Relaxed structures from a DFT study of a Si dangling bond (backed by one Ge, one O and one Si) near the interface of HfO2/SiO2 on Si0.75Ge0.25(001) strained to Si

They can include metastable forms and reference structures, such as a clean host or a free molecule. Learned potentials proposed many of the starting structures, and made any amorphous part.

A reaction's end (Ge22H5Hf33O130SSi100, net moment 1 μB), relaxed in r2SCAN:
291
Lattice="10.8885 0 0 0 10.8885 0 1.0626 -0.3853 38.1647" pbc="T T T"
O 2.837 2.774 0.087
O 8.305 8.144 0.131
Si 4.046 3.869 0.223
Si 9.473 9.277 0.197
Si 1.59 1.755 0.331
Si 1.996 7.065 0.294
Si 4.065 9.399 0.28
Si 7.201 6.987 0.4
Si 7.5 1.809 0.487
Si 9.139 3.58 0.486
Ge 2.823 0.065 1.543
Si 0.24 8.146 1.498
Si 8.513 0.059 1.635
Si 5.674 2.782 1.608
Si 3.068 5.515 1.638
Ge 5.584 8.189 1.628
Ge 8.299 5.398 1.734
Ge 0.062 2.763 1.766
Si 4.29 1.385 2.938
Ge 1.553 4.222 2.996
Si 9.803 6.8 2.961
Si 1.514 9.531 2.969
Ge 7.015 9.624 2.967
Si 6.91 4.1 3.134
Si 4.33 6.817 3.109
Si 9.761 1.303 3.175
Ge 8.396 8.171 4.346
Si 5.608 0.051 4.372
Ge 2.927 2.747 4.356
Si 8.339 2.723 4.426
Si 0.196 5.518 4.434
Si 2.905 8.21 4.368
Si 0.253 -0.035 4.469
Si 5.645 5.483 4.513
Si 1.582 1.379 5.801
Si 6.969 1.378 5.754
Si 4.252 4.117 5.784
Si 9.726 4.106 5.777
Si 7.035 6.842 5.822
Si 1.559 6.866 5.755
Si 9.734 9.531 5.774
Si 4.278 9.559 5.766
Ge 8.349 0.014 7.137
Ge 5.606 2.731 7.145
Si 2.959 0.055 7.163
Si 0.201 2.744 7.157
Ge 2.897 5.493 7.159
Si 8.402 5.484 7.169
Si 5.649 8.206 7.163
Ge 11.062 8.161 7.171
Si 9.728 1.384 8.526
Si 1.532 4.119 8.546
Ge 6.991 4.134 8.543
Si 4.307 6.832 8.543
Ge 1.561 9.583 8.543
Si 4.284 1.384 8.583
Si 9.715 6.81 8.597
Si 7 9.546 8.56
Si 5.681 0.042 9.929
Si 11.027 0.018 9.914
Si 2.937 2.807 9.896
Si 5.62 5.481 9.946
Si 8.349 8.189 9.941
Ge 8.354 2.716 9.952
Si 11.085 5.461 9.951
Ge 2.952 8.186 9.953
Si 1.541 1.419 11.135
Si 9.694 4.131 11.294
Si 1.55 6.82 11.328
Si 6.974 6.838 11.294
Si 9.683 9.549 11.347
Si 4.363 9.574 11.283
Si 6.99 1.359 11.391
Si 4.29 4.127 11.357
Ge 2.946 0.118 12.498
Ge 11.055 2.688 12.561
Ge 8.319 5.48 12.71
Si 2.962 5.55 12.709
Ge 5.672 8.205 12.749
Si 11.081 8.189 12.685
Si 8.324 -0.017 12.784
Si 5.645 2.745 12.756
Ge 1.558 4.108 13.927
Si 1.628 9.614 13.867
Si 9.758 1.321 14.044
Si 4.275 1.339 14.064
Si 9.738 6.857 14.094
Si 6.96 4.102 14.174
Si 4.226 6.923 14.185
Ge 7.028 9.538 14.348
Si 2.643 2.511 15.233
Si 0.532 0.199 15.292
Si 8.679 2.933 15.311
Si 10.887 5.221 15.284
Si 3.239 8.784 15.335
Si 5.04 10.428 15.389
Si 5.826 5.773 15.455
Si 8.245 7.848 15.627
O 1.558 1.394 15.739
O 9.767 4.089 15.765
O 7.038 6.782 15.9
O 3.101 3.287 16.583
O 8.206 2.134 16.66
O 11.163 10.281 16.706
H 5.268 -0.03 16.802
O 2.444 8.68 16.803
O 5.108 5.442 16.885
O 8.885 8.083 17.129
Si 1.254 9.397 17.668
O 6.479 3.529 17.924
Si 7.875 2.722 18.134
Si 2.613 3.377 18.122
O 10.107 5.93 18.107
O 1.091 3.981 18.216
Si 5.335 4.62 18.253
H 5.726 8.127 18.302
Si 9.798 7.505 18.353
O 11.209 8.294 18.386
O 9.229 3.512 18.597
O 2.702 1.903 18.752
O 3.851 4.21 18.793
Si 10.523 4.504 18.787
H 4.236 9.278 18.837
O 1.983 10.281 18.819
S 4.659 8.028 19.117
O 7.461 1.577 19.165
O 6.022 5.489 19.436
Si 2.079 0.765 19.696
O 9.01 7.706 19.78
O 0.583 1.288 20.056
O 6.701 10.144 20.164
Si 7.555 0.604 20.443
O 10.717 4.738 20.361
O 9.148 0.296 20.6
O 2.944 0.541 21.032
Si 6.393 5.145 20.981
Si 10.413 1.046 21.23
O 7.838 4.502 21.271
Si 9.178 7.978 21.38
Hf 5.951 8.789 21.387
O 5.274 4.118 21.585
O 6.347 6.624 21.665
O 7.101 1.267 21.833
O 3.271 5.749 21.834
O 10.343 8.946 21.75
Hf 9.733 4.467 21.997
O 10.061 2.425 22.08
O 9.316 6.572 22.236
O 4.155 8.228 22.191
O 7.813 8.538 22.161
O 2.84 3.122 22.318
O 1.553 7.683 22.309
Si 3.886 4.338 22.354
O 11.056 0.271 22.499
Si 3.004 7.153 22.578
O 5.352 10.3 22.705
Hf 3.154 1.002 22.96
O 11.306 4.818 23.307
Hf 0.68 9.216 23.289
Hf 7.561 6.621 23.481
O 2.559 9.945 23.468
Hf 6.56 0.834 23.688
O 4.893 1.958 23.747
O 1.598 1.796 23.908
O 3.839 4.567 24.013
O 6.469 4.983 23.982
Hf 10.437 1.521 24.132
O 8.863 4.842 24.102
O 8.416 1.958 24.182
O 3.32 7.15 24.246
O 5.877 7.574 24.24
Hf 1.843 3.808 24.341
Hf 4.452 9.161 24.261
O 11.454 7.804 24.82
Hf 10.421 6.013 24.899
O 8.716 7.426 24.943
O 10.628 10.574 24.892
O 6.229 10.114 25.026
O 3.723 0.324 25.21
Hf 7.508 3.582 25.17
Hf 5.036 5.889 25.16
O 10.995 3.059 25.421
O 1.366 5.456 25.645
O 6.572 1.643 25.701
Hf 4.536 2.181 25.883
O 2.712 2.995 26.07
O 5.59 3.985 26.096
Hf 2.152 7.293 26.173
O 3.706 8.755 26.175
O 6.695 6.242 26.499
O 3.755 5.995 26.682
O 8.597 9.741 26.68
O 9.771 5.969 26.771
Hf 6.813 -0.27 26.898
Hf 8.288 7.559 26.941
Hf 10.516 10.393 26.947
O 1.449 0.752 27.001
O 1.273 9.094 27.028
Hf 3.016 10.449 27.05
O 7.992 3.728 27.066
O 9.92 1.427 27.185
Hf 0.936 2.692 27.32
O 4.685 0.863 27.511
O 6.48 8.797 27.711
Hf 6.505 4.886 28.059
O 1.944 6.883 28.241
O 9.968 7.918 28.178
O 7.26 1.1 28.343
O 10.382 3.886 28.362
Hf 8.87 2.464 28.531
O 2.232 3.77 28.487
O 4.898 3.639 28.617
Hf 3.375 5.449 28.66
O 8.017 6.143 28.718
Hf 9.947 5.829 28.91
O 5.221 6.363 29.017
O 2.767 9.698 29.017
O 10.612 10.31 29.032
Hf 0.828 8.486 29.134
Hf 5.591 1.845 29.361
O 0.919 1.841 29.507
Hf 5.757 8.307 29.544
O 7.293 3.435 29.562
O 5.4 10.463 29.825
O 3.721 1.482 30.057
O 11.059 6.914 30.275
O 9.27 1.852 30.431
Hf 2.351 2.944 30.362
O 2.899 5.087 30.548
O 7.376 8.191 30.521
Hf 10.892 0.465 30.741
Hf 3.592 10.337 30.674
O 9.529 4.639 30.895
O 4.391 8.445 31.044
O 0.919 9.338 31.043
O 5.844 2.477 31.397
Hf 7.921 3.216 31.549
O 1.94 0.833 31.762
O 1.046 3.662 31.814
Si 10.567 4.479 32.114
Si 7.703 8.383 32.091
O 3.492 3.353 32.234
O 7.064 4.902 32.226
Hf 11.156 7.844 32.294
O 9.874 0.067 32.435
O 2.382 7.187 32.418
O 9.162 7.819 32.359
O 7.453 9.928 32.474
Hf 2.503 5.158 32.618
Si 4.825 2.575 32.672
O 7.8 1.682 32.789
O 11.224 5.789 32.781
O 6.49 7.566 32.903
O 3.204 9.813 32.859
Si 8.402 0.222 33.08
Si 2.742 0.452 33.149
O 4.256 1.093 33.051
O 4.714 5.918 33.096
Hf 4.045 7.927 33.111
O 9.745 3.564 33.214
Si 6.364 5.913 33.238
O 5.434 3.299 34.003
O 11.19 8.701 34.086
O 1.917 0.761 34.467
O 2.427 5.168 34.583
O 8.255 0.042 34.706
O 7.176 5.818 34.653
Si 9.966 3.415 34.873
O 3.407 7.584 34.972
O 11.494 2.866 35.212
O 8.775 2.488 35.417
O 9.627 4.895 35.416
O 9.25 7.451 35.395
O 3.477 2.526 35.484
Si 5.104 2.78 35.529
Si 10.749 8.12 35.516
Si 1.945 1.946 35.583
Si 8.479 6.042 35.609
Si 2.429 6.424 35.598
Si 7.794 1.219 35.711
O 6.181 1.546 35.669
O 11.811 6.958 35.885
O 5.438 3.778 36.78
O 10.807 9.199 36.765
O 1.848 1.26 37.05
O 2.839 5.855 37.07
O 7.864 5.972 37.113
O 8.115 0.757 37.218
H 5.78 9.588 37.239
H 10.705 3.634 37.336
O 4.011 7.916 37.971

A reaction's end (Ge22H5Hf33O130SSi100, net moment 1 μB), relaxed in r2SCAN:
291
Lattice="10.8885 0 0 0 10.8885 0 1.0626 -0.3853 38.1647" pbc="T T T"
O 2.851 2.716 0.066
O 8.32 8.089 0.118
Si 4.049 3.821 0.213
Si 9.478 9.232 0.193
Si 1.595 1.707 0.307
Si 1.997 7.014 0.276
Si 4.074 9.343 0.263
Si 7.207 6.94 0.386
Si 7.502 1.76 0.467
Si 9.145 3.525 0.47
Ge 2.824 0.007 1.521
Si 0.244 8.091 1.484
Si 8.507 0.005 1.618
Si 5.676 2.725 1.592
Si 3.064 5.457 1.621
Ge 5.589 8.133 1.614
Ge 0.066 2.703 1.749
Ge 8.301 5.34 1.713
Si 4.294 1.32 2.917
Si 9.809 6.736 2.94
Ge 1.557 4.157 2.977
Si 1.522 9.467 2.953
Ge 7.02 9.561 2.952
Si 6.918 4.037 3.114
Si 4.337 6.751 3.086
Si 9.764 1.24 3.154
Ge 2.929 2.675 4.336
Si 2.913 8.135 4.348
Ge 8.401 8.101 4.326
Si 5.61 -0.019 4.355
Si 8.343 2.655 4.406
Si 0.199 5.448 4.414
Si 0.252 10.785 4.447
Si 5.648 5.412 4.49
Si 6.976 1.305 5.731
Si 1.571 6.784 5.733
Si 4.285 9.48 5.744
Si 1.584 1.304 5.778
Si 4.26 4.039 5.759
Si 9.734 4.031 5.755
Si 7.04 6.767 5.796
Si 9.738 9.458 5.752
Ge 8.349 -0.064 7.12
Si 2.958 -0.032 7.135
Ge 5.604 2.644 7.123
Si 0.203 2.662 7.137
Ge 2.904 5.4 7.144
Si 8.408 5.407 7.141
Si 5.654 8.122 7.143
Ge 11.075 8.086 7.14
Si 9.736 1.296 8.508
Si 1.546 4.013 8.531
Ge 7 4.046 8.503
Si 4.311 6.744 8.519
Ge 1.568 9.5 8.521
Si 7 9.464 8.54
Si 4.284 1.285 8.555
Si 9.733 6.732 8.555
Si 5.659 -0.063 9.916
Si 11.037 -0.072 9.908
Ge 8.345 2.621 9.926
Si 2.931 2.671 9.891
Si 5.627 5.382 9.915
Si 11.106 5.385 9.905
Ge 2.956 8.1 9.936
Si 8.379 8.118 9.9
Si 1.559 1.271 11.174
Si 9.72 4.04 11.216
Si 7.002 6.757 11.212
Si 4.3 4.001 11.305
Si 1.56 6.732 11.305
Si 4.351 9.469 11.296
Si 9.702 9.465 11.343
Si 6.978 1.25 11.355
Ge 11.052 2.604 12.527
Ge 2.912 -0.063 12.618
Si 2.997 5.444 12.645
Ge 8.357 5.412 12.609
Si 5.622 2.61 12.729
Ge 5.702 8.079 12.71
Si 11.103 8.102 12.693
Si 8.308 -0.109 12.767
Ge 1.571 4.02 13.851
Si 9.708 1.283 14.003
Si 6.995 4.034 14
Si 9.721 6.769 14.044
Si 1.606 9.423 14.049
Si 4.277 1.215 14.115
Si 4.252 6.811 14.092
Ge 7.01 9.436 14.318
Si 2.615 2.438 15.207
Si 10.91 5.15 15.197
Si 11.312 0.172 15.323
Si 8.659 2.951 15.279
Si 5.874 5.616 15.363
Si 5.08 10.321 15.46
Si 8.221 7.755 15.593
O 1.481 1.363 15.683
O 9.797 4.042 15.745
O 7.033 6.666 15.828
Si 3.192 8.766 15.776
H 0.751 5.756 16.32
O 3.034 3.25 16.545
O 8.017 2.301 16.624
O 5.41 4.919 16.747
H 5.465 -0.057 16.808
O 10.832 10.49 16.795
S 3.31 6.975 16.993
O 2.376 9.619 16.979
O 8.827 8.006 17.102
Si 0.989 9.713 17.795
Si 2.586 3.374 18.087
H 2.762 7.445 18.134
Si 7.891 2.653 18.198
O 1.08 4 18.217
O 10.057 5.918 18.181
O 11.173 8.315 18.232
Si 5.368 4.532 18.3
Si 9.772 7.504 18.332
O 6.468 3.365 18.467
O 9.259 3.445 18.613
O 2.633 1.891 18.72
O 3.831 4.204 18.745
Si 10.516 4.483 18.809
O 7.675 1.297 19.015
O 1.392 10.453 19.164
O 5.928 5.607 19.392
Si 1.936 0.942 19.808
O 9.045 7.777 19.788
O 6.749 10.033 20.146
O 0.567 1.706 20.255
Si 7.618 0.506 20.407
O 10.723 4.71 20.385
O 9.215 0.287 20.69
Si 6.376 5.213 20.913
O 2.896 0.66 21.066
O 7.826 4.574 21.216
Si 10.394 1.163 21.321
Si 9.201 8.024 21.389
Hf 6 8.799 21.46
O 5.263 4.195 21.561
O 6.37 6.679 21.634
O 7.087 1.223 21.754
O 3.233 5.791 21.815
O 10.341 9.005 21.792
Hf 9.707 4.514 21.999
O 4.136 8.26 22.043
O 9.954 2.477 22.221
O 9.328 6.61 22.235
O 7.85 8.573 22.22
O 2.829 3.186 22.34
Si 3.878 4.401 22.34
O 1.536 7.738 22.306
O 11.092 0.353 22.538
Si 2.996 7.217 22.525
O 5.408 10.289 22.712
Hf 3.112 1.082 22.982
O 11.294 4.875 23.309
Hf 0.688 9.278 23.297
Hf 7.573 6.652 23.474
O 2.589 9.985 23.452
Hf 6.566 0.878 23.657
O 4.893 1.986 23.726
O 1.576 1.871 23.946
O 3.838 4.637 24
O 6.459 5.027 23.966
O 8.85 4.883 24.105
Hf 10.419 1.576 24.197
O 8.38 1.971 24.206
O 3.335 7.236 24.2
O 5.875 7.634 24.179
Hf 1.84 3.882 24.339
Hf 4.436 9.219 24.26
O 11.454 7.855 24.821
Hf 10.42 6.061 24.893
O 8.715 7.463 24.939
O 10.632 10.604 24.903
O 6.209 10.178 25.026
Hf 5.035 5.95 25.134
O 3.699 0.382 25.214
Hf 7.485 3.623 25.165
O 10.979 3.143 25.438
O 1.372 5.518 25.638
O 6.546 1.692 25.703
Hf 4.53 2.223 25.883
O 2.709 3.055 26.068
O 5.579 4.041 26.082
Hf 2.155 7.349 26.16
O 3.713 8.808 26.172
O 6.691 6.29 26.476
O 3.757 6.052 26.66
O 8.588 9.779 26.67
O 9.775 6.012 26.768
Hf 6.805 -0.229 26.892
Hf 8.285 7.6 26.934
Hf 10.507 10.422 26.949
O 1.44 0.797 26.996
O 1.275 9.138 27.026
O 9.906 1.464 27.149
O 7.987 3.769 27.055
Hf 3.008 10.498 27.055
Hf 0.936 2.739 27.314
O 4.677 0.904 27.51
O 6.477 8.832 27.699
Hf 6.498 4.926 28.039
O 1.948 6.929 28.228
O 9.965 7.965 28.172
O 7.258 1.137 28.334
O 10.375 3.922 28.357
Hf 8.866 2.497 28.516
O 2.227 3.815 28.477
O 4.896 3.671 28.595
Hf 3.37 5.492 28.64
O 8.009 6.183 28.701
Hf 9.939 5.863 28.901
O 5.217 6.396 28.997
O 2.76 9.739 29.019
O 10.61 10.351 29.028
Hf 0.825 8.521 29.13
Hf 5.591 1.885 29.347
O 0.919 1.879 29.493
O 7.291 3.471 29.546
Hf 5.758 8.336 29.531
O 5.406 10.491 29.811
O 3.723 1.514 30.044
Hf 2.355 2.977 30.345
O 11.059 6.94 30.262
O 9.269 1.885 30.414
O 2.912 5.119 30.53
O 7.374 8.201 30.508
Hf 10.894 0.5 30.733
Hf 3.605 10.368 30.668
O 9.524 4.669 30.887
O 4.395 8.471 31.033
O 0.904 9.364 31.038
O 5.842 2.506 31.382
Hf 7.92 3.242 31.534
O 1.94 0.856 31.745
O 1.046 3.693 31.792
Si 10.565 4.502 32.102
Si 7.698 8.402 32.077
O 3.491 3.377 32.219
O 7.061 4.927 32.209
Hf 11.15 7.868 32.286
O 9.871 0.093 32.418
O 2.379 7.212 32.405
O 9.158 7.843 32.35
O 7.447 9.952 32.439
Hf 2.502 5.183 32.596
Si 4.822 2.598 32.656
O 7.795 1.704 32.771
O 11.22 5.812 32.771
O 3.203 9.832 32.846
O 6.488 7.589 32.896
O 4.253 1.112 33.024
Si 8.395 0.241 33.054
Si 2.739 0.47 33.131
O 4.712 5.94 33.077
Hf 4.041 7.947 33.103
O 9.749 3.573 33.197
Si 6.361 5.935 33.223
O 5.43 3.311 33.993
O 11.185 8.71 34.083
O 1.911 0.767 34.447
O 2.429 5.167 34.558
O 7.172 5.827 34.637
O 8.25 0.043 34.676
Si 9.967 3.413 34.857
O 3.405 7.582 34.962
O 11.495 2.868 35.198
O 8.778 2.482 35.4
O 9.625 4.891 35.401
O 9.248 7.446 35.385
O 3.476 2.524 35.47
Si 5.103 2.775 35.514
Si 10.748 8.112 35.507
O 6.181 1.541 35.643
Si 1.943 1.945 35.569
Si 8.476 6.037 35.594
Si 2.429 6.416 35.58
Si 7.793 1.214 35.689
O 11.81 6.947 35.864
O 5.439 3.758 36.776
O 10.807 9.178 36.765
O 1.848 1.241 37.027
O 2.832 5.822 37.045
O 7.859 5.947 37.094
O 8.114 0.732 37.189
H 5.791 9.531 37.222
H 10.711 3.58 37.321
O 4.024 7.858 37.957

A reaction's end (Ge22H5Hf33O130SSi100, net moment 1 μB), relaxed in r2SCAN:
291
Lattice="10.8885 0 0 0 10.8885 0 1.0626 -0.3853 38.1647" pbc="T T T"
O 2.843 2.759 0.076
O 8.314 8.128 0.127
Si 4.048 3.858 0.229
Si 9.476 9.266 0.209
Si 1.594 1.744 0.33
Si 1.998 7.054 0.3
Si 4.07 9.383 0.286
Si 7.205 6.976 0.408
Si 7.501 1.798 0.493
Si 9.141 3.566 0.491
Ge 2.826 0.051 1.545
Si 0.244 8.133 1.506
Si 8.512 0.045 1.64
Si 5.676 2.769 1.614
Si 3.069 5.501 1.643
Ge 5.588 8.175 1.635
Ge 8.302 5.384 1.739
Ge 0.067 2.747 1.767
Si 4.294 1.369 2.943
Ge 1.558 4.202 3
Si 9.809 6.783 2.967
Si 1.521 9.516 2.976
Ge 7.02 9.606 2.975
Si 6.915 4.084 3.14
Si 4.336 6.799 3.114
Si 9.767 1.286 3.178
Si 5.613 0.035 4.376
Ge 2.931 2.728 4.362
Si 8.346 2.705 4.431
Si 0.202 5.497 4.436
Si 2.913 8.193 4.374
Ge 8.403 8.152 4.354
Si 5.65 5.465 4.519
Si 0.258 10.836 4.474
Si 1.588 1.358 5.808
Si 6.976 1.358 5.757
Si 4.257 4.098 5.79
Si 9.736 4.087 5.783
Si 1.568 6.841 5.755
Si 7.042 6.822 5.829
Si 4.288 9.542 5.773
Si 9.742 9.511 5.78
Ge 8.356 -0.006 7.141
Ge 5.611 2.708 7.145
Si 2.968 0.035 7.167
Si 0.209 2.724 7.162
Ge 2.906 5.474 7.166
Si 8.411 5.462 7.172
Ge 11.069 8.13 7.166
Si 5.659 8.188 7.169
Si 9.738 1.359 8.528
Ge 6.999 4.109 8.539
Si 4.32 6.812 8.547
Ge 1.574 9.545 8.531
Si 4.294 1.364 8.589
Si 1.541 4.097 8.551
Si 9.725 6.785 8.601
Si 7.01 9.527 8.568
Si 5.689 0.021 9.93
Si 11.038 -0.027 9.886
Ge 8.354 2.687 9.947
Si 2.952 2.789 9.897
Si 11.094 5.437 9.949
Si 5.636 5.461 9.936
Si 8.368 8.171 9.941
Ge 2.967 8.165 9.957
Si 1.564 1.354 11.095
Si 9.698 4.103 11.282
Si 1.561 6.793 11.326
Si 6.986 6.819 11.284
Si 9.702 9.534 11.347
Si 4.379 9.553 11.289
Si 7 1.327 11.399
Si 4.321 4.11 11.352
Ge 2.966 0.102 12.495
Ge 11.028 2.579 12.473
Si 5.662 2.732 12.745
Si 2.999 5.544 12.686
Ge 8.325 5.453 12.683
Ge 5.692 8.192 12.729
Si 11.108 8.176 12.673
Si 8.342 -0.049 12.776
Ge 1.596 3.966 13.755
Si 1.648 9.604 13.874
Si 4.295 1.335 14.059
Si 9.759 1.29 14.051
Si 9.718 6.864 14.062
Si 6.971 4.095 14.165
Si 4.25 6.95 14.184
Ge 7.057 9.502 14.334
Si 10.842 5.071 14.961
Si 2.636 2.462 15.206
Si 0.529 0.17 15.287
Si 8.687 2.927 15.293
H 1.922 6.791 15.346
Si 3.303 8.867 15.347
Si 5.829 5.758 15.437
Si 5.106 10.453 15.364
Si 8.242 7.816 15.631
O 1.552 1.368 15.747
O 9.833 4.059 15.77
O 7.057 6.731 15.912
H 2.453 5.181 16.279
S 1.452 6.09 16.414
O 3.019 3.3 16.567
O 8.175 2.172 16.655
O 11.16 10.262 16.711
H 5.356 -0.008 16.772
O 2.525 8.788 16.843
O 5.075 5.399 16.854
O 8.892 8.063 17.128
Si 1.264 9.406 17.686
O 6.463 3.546 18.013
Si 7.843 2.705 18.144
Si 2.584 3.335 18.132
O 1.059 3.957 18.233
O 10.05 5.901 18.155
Si 5.304 4.643 18.259
O 11.224 8.247 18.348
Si 9.787 7.497 18.361
O 9.207 3.464 18.639
O 2.684 1.866 18.747
O 3.813 4.198 18.774
Si 10.482 4.472 18.818
O 1.891 10.267 18.9
O 7.424 1.511 19.127
O 5.932 5.56 19.437
Si 2.046 0.758 19.725
O 9.016 7.73 19.793
O 0.564 1.333 20.088
O 6.662 10.075 20.145
Si 7.522 0.554 20.414
O 10.714 4.714 20.384
O 9.124 0.278 20.586
Si 6.374 5.188 20.957
O 2.921 0.573 21.06
Si 10.373 1.05 21.233
O 7.82 4.535 21.231
Si 9.193 7.992 21.389
Hf 5.988 8.805 21.474
O 5.27 4.159 21.591
O 6.372 6.663 21.655
O 10.359 8.959 21.746
O 7.072 1.211 21.812
O 3.24 5.758 21.823
Hf 9.701 4.466 22.002
O 4.135 8.232 22.038
O 10.005 2.424 22.085
O 9.316 6.581 22.24
O 7.849 8.57 22.21
O 2.843 3.141 22.334
O 1.537 7.697 22.312
Si 3.878 4.367 22.356
O 11.019 0.283 22.508
Si 3.002 7.186 22.53
O 5.382 10.279 22.739
Hf 3.139 1.036 22.973
O 11.283 4.817 23.307
Hf 0.681 9.235 23.291
Hf 7.57 6.638 23.49
O 2.571 9.952 23.456
Hf 6.568 0.85 23.702
O 4.897 1.964 23.751
O 1.573 1.814 23.899
O 3.829 4.605 24.011
O 6.459 5.011 23.975
Hf 10.42 1.537 24.138
O 8.849 4.861 24.106
O 8.394 1.977 24.176
O 3.337 7.209 24.205
O 5.87 7.617 24.193
Hf 1.834 3.83 24.338
Hf 4.427 9.193 24.288
O 11.45 7.826 24.821
Hf 10.418 6.031 24.897
O 8.717 7.447 24.946
O 10.626 10.594 24.9
Hf 5.03 5.924 25.144
O 6.207 10.146 25.055
O 3.703 0.341 25.214
Hf 7.489 3.606 25.174
O 10.987 3.078 25.424
O 1.37 5.48 25.628
O 6.569 1.669 25.713
Hf 4.533 2.198 25.894
O 2.707 3.009 26.059
O 5.577 4.012 26.085
Hf 2.146 7.315 26.171
O 3.706 8.772 26.189
O 6.69 6.267 26.481
O 3.749 6.022 26.666
O 8.59 9.763 26.683
O 9.778 5.991 26.769
Hf 6.804 -0.252 26.923
Hf 8.287 7.582 26.946
O 1.444 0.771 27.006
O 1.27 9.114 27.029
Hf 10.508 10.412 26.955
O 7.986 3.753 27.064
Hf 3.007 10.469 27.067
O 9.912 1.447 27.188
Hf 0.929 2.71 27.322
O 4.682 0.876 27.513
O 6.483 8.806 27.717
Hf 6.5 4.909 28.052
O 1.937 6.899 28.231
O 9.963 7.941 28.18
O 7.258 1.125 28.352
O 10.379 3.908 28.36
Hf 8.867 2.488 28.538
O 2.233 3.784 28.478
O 4.898 3.653 28.601
Hf 3.367 5.466 28.653
O 8.011 6.168 28.707
Hf 9.943 5.848 28.914
O 5.214 6.377 29.006
O 2.759 9.717 29.026
O 10.609 10.328 29.035
Hf 0.823 8.505 29.141
Hf 5.59 1.872 29.368
O 0.914 1.861 29.502
O 7.29 3.464 29.561
Hf 5.755 8.318 29.551
O 5.402 10.476 29.819
O 3.72 1.5 30.052
O 11.059 6.928 30.272
O 9.27 1.875 30.43
Hf 2.347 2.961 30.36
O 2.898 5.102 30.538
O 7.372 8.193 30.527
Hf 10.891 0.483 30.746
Hf 3.599 10.354 30.68
O 9.527 4.661 30.892
O 4.39 8.46 31.044
O 0.906 9.353 31.047
O 5.84 2.5 31.395
Hf 7.919 3.237 31.556
O 1.937 0.849 31.756
O 1.043 3.68 31.808
Si 10.564 4.496 32.112
Si 7.699 8.394 32.096
O 3.49 3.37 32.228
O 7.061 4.922 32.226
Hf 11.153 7.861 32.307
O 9.869 0.086 32.433
O 2.381 7.203 32.417
O 9.16 7.833 32.36
O 7.451 9.943 32.464
Hf 2.502 5.175 32.619
Si 4.821 2.592 32.672
O 7.793 1.695 32.781
O 11.222 5.805 32.78
O 6.486 7.582 32.912
O 3.199 9.828 32.855
O 4.252 1.105 33.033
Si 8.395 0.236 33.078
Si 2.738 0.467 33.146
O 4.711 5.934 33.094
Hf 4.041 7.941 33.122
O 9.74 3.576 33.207
Si 6.361 5.928 33.245
O 5.43 3.31 34.004
O 11.183 8.714 34.093
O 1.911 0.772 34.461
O 2.427 5.178 34.578
O 8.249 0.051 34.699
O 7.171 5.828 34.656
Si 9.964 3.422 34.873
O 3.402 7.59 34.974
O 11.493 2.874 35.204
O 8.771 2.493 35.407
O 9.624 4.902 35.41
O 9.245 7.458 35.394
O 3.474 2.534 35.475
Si 5.102 2.786 35.533
Si 10.744 8.126 35.525
Si 1.942 1.953 35.585
Si 8.476 6.048 35.615
Si 2.425 6.427 35.603
Si 7.791 1.225 35.712
O 6.178 1.55 35.66
O 11.805 6.957 35.875
O 5.439 3.779 36.783
O 10.808 9.197 36.774
O 1.849 1.261 37.044
O 2.834 5.852 37.069
O 7.864 5.968 37.116
O 8.116 0.76 37.214
H 5.786 9.571 37.243
H 10.698 3.615 37.335
O 4.019 7.9 37.971
